Relaxed surfaces of V2O5 (P4mm)

Miller indices refer to the conventional cell with roughly a = 6.4 Å, c = 4.8 Å. A slab's termination, or an adsorbate's site, needn't be the most stable one. Unless it was free, the lattice is the bulk crystal's, which may come from another functional.

A (001) slab (30 O and 12 V atoms), relaxed in r2SCAN with the first 14 atoms held:
42
Lattice="6.4474 0 0 0 6.4474 0 0 0 27.1999" pbc="T T F"
O 3.224 1.397 11.63
O 1.397 3.224 11.63
O 5.051 3.224 11.63
O 3.224 5.051 11.63
V 3.224 3.224 12.054
V 3.224 0 12.613
V 0 3.224 12.613
O 1.825 0 13.586
O 4.623 0 13.586
O 0 1.825 13.586
O 3.224 3.224 13.632
O 0 4.623 13.586
V 0 0 13.988
O 0 0 15.57
O 3.224 1.402 7.197
O 1.402 3.224 7.197
O 5.046 3.224 7.197
O 3.224 5.046 7.197
V 3.224 3.224 7.662
V 3.224 0 8.182
V 0 3.224 8.182
O 1.811 0 9.132
O 4.637 0 9.132
O 0 1.811 9.132
O 0 4.637 9.132
O 3.224 3.224 9.234
V 0 0 9.607
O 0 0 11.179
O 3.224 1.395 16.05
O 1.395 3.224 16.05
O 5.053 3.224 16.05
O 3.224 5.053 16.05
V 3.224 3.224 16.489
V 3.224 0 17.046
V 0 3.224 17.046
O 1.831 0 18.019
O 4.616 0 18.019
O 0 1.831 18.019
O 0 4.616 18.019
O 3.224 3.224 18.053
V 0 0 18.45
O 0 0 20.003

A (102) slab (50 O and 20 V atoms), relaxed in r2SCAN with the first 31 atoms held:
70
Lattice="6.4474 0 0 0 13.6089 0 0 0 26.9833" pbc="T T F"
V 3.224 13.149 11.22
O 3.224 11.283 11.402
O 0 9.828 11.46
O 1.825 3.085 11.641
O 4.623 3.085 11.641
V 0 13.328 11.749
V 0 3.213 12.022
O 0 1.355 12.224
O 3.224 8.636 12.295
O 3.224 0.045 12.714
V 3.224 10.273 12.779
O 1.397 6.905 12.879
O 5.051 6.905 12.879
O 0 12.314 13.118
V 3.224 7.04 13.281
O 0 3.719 13.52
O 3.224 5.174 13.463
O 1.825 10.584 13.702
O 4.623 10.584 13.702
V 0 7.219 13.81
V 0 10.713 14.082
O 0 8.855 14.285
O 3.224 2.526 14.356
V 3.224 4.164 14.84
O 3.224 7.544 14.775
O 1.397 0.795 14.94
O 5.051 0.795 14.94
O 0 6.204 15.179
V 3.224 0.931 15.341
O 3.224 12.673 15.524
O 0 11.218 15.581
O 3.224 9.736 7.146
O 3.224 7.351 8.319
V 3.224 9.075 8.565
O 1.405 5.585 8.691
O 5.043 5.585 8.691
V 3.224 5.731 9.204
O 3.224 3.855 9.348
O 1.583 9.489 9.268
O 4.864 9.489 9.268
V 0 5.803 9.623
V 0 9.168 10.016
O 3.224 1.171 10.207
O 0 7.418 10.26
V 3.224 2.795 10.71
O 3.224 6.164 10.715
O 1.401 13.036 10.793
O 5.046 13.036 10.793
O 0 4.722 10.906
O 1.832 4.486 15.758
O 4.615 4.486 15.758
V 0 1.087 15.902
V 0 4.568 16.198
O 0 2.741 16.4
O 3.224 10.011 16.429
O 3.224 1.436 16.822
V 3.224 11.683 16.918
O 0 0.072 17.232
O 1.611 7.899 17.487
O 4.837 7.899 17.487
V 3.224 8.659 17.634
O 0 5.115 17.656
O 1.842 11.989 17.832
O 4.606 11.989 17.832
V 0 8.411 18.199
O 0 10.157 18.159
V 0 11.981 18.212
O 3.224 9.395 19.02
O 0 7.957 19.694
O 0 12.389 19.71

A (101) slab (30 O and 12 V atoms), relaxed in r2SCAN with the first 16 atoms held:
42
Lattice="6.4474 0 0 0 7.7777 0 0 0 26.7602" pbc="T T F"
O 0 6.507 11.327
O 3.224 2.75 11.523
O 0 1.565 12.268
O 3.224 5.578 12.449
V 3.224 7.286 12.482
O 1.825 0.053 13.289
O 4.623 0.053 13.289
O 1.397 4.064 13.47
O 5.051 4.064 13.47
V 0 0.277 13.622
V 3.224 4.301 13.822
V 0 4.613 14.285
O 0 6.318 14.309
O 3.224 2.55 14.492
O 0 1.162 14.933
O 3.224 5.183 15.129
O 3.224 5.237 7.19
V 3.224 4.948 8.727
O 3.224 3.213 8.908
O 1.589 5.553 9.309
O 4.858 5.553 9.309
O 1.387 1.633 9.831
O 5.061 1.633 9.831
V 0 5.472 10.111
V 3.224 1.896 10.213
V 0 2.123 10.683
O 0 3.86 10.806
O 3.224 0.14 10.866
O 0 4.015 15.85
O 3.224 0.252 16.107
V 3.224 1.99 16.111
O 1.843 2.553 16.895
O 4.605 2.553 16.895
V 0 2.657 17.26
V 3.224 7.07 17.644
O 0 0.902 17.739
O 1.607 6.309 17.716
O 4.841 6.309 17.716
V 0 7.005 18.253
O 0 3.497 18.572
O 3.224 0.394 18.763
O 0 6.981 19.815
